Relaxed surfaces of HfPbO3 (R-3)

Miller indices refer to the conventional cell with roughly a = 5.5 Å, c = 18.4 Å. A slab's termination, or an adsorbate's site, needn't be the most stable one. Unless it was free, the lattice is the bulk crystal's, which may come from another functional.

A (0001) slab (4 Hf, 12 O and 4 Pb atoms), relaxed in r2SCAN+rVV10:
20
Lattice="5.5042 0 0 -2.7521 4.7667 0 0 0 25.6944" pbc="T T F"
Pb 0 0 7.5
O 1.956 0.006 8.618
O 4.521 1.691 8.618
O 1.779 3.07 8.618
Hf 2.752 1.589 9.736
Hf 0 3.178 9.694
O 0.997 1.743 10.835
O -1.741 3.031 10.835
O 0.744 4.759 10.835
Pb 0 0 11.929
Pb 0 3.178 13.765
O 1.741 0.147 14.859
O 4.507 1.434 14.859
O 2.009 3.186 14.859
Hf 0 0 16.001
Hf 2.752 1.589 15.958
O 3.725 0.108 17.076
O 0.983 1.487 17.076
O 3.548 3.172 17.076
Pb 0 3.178 18.195
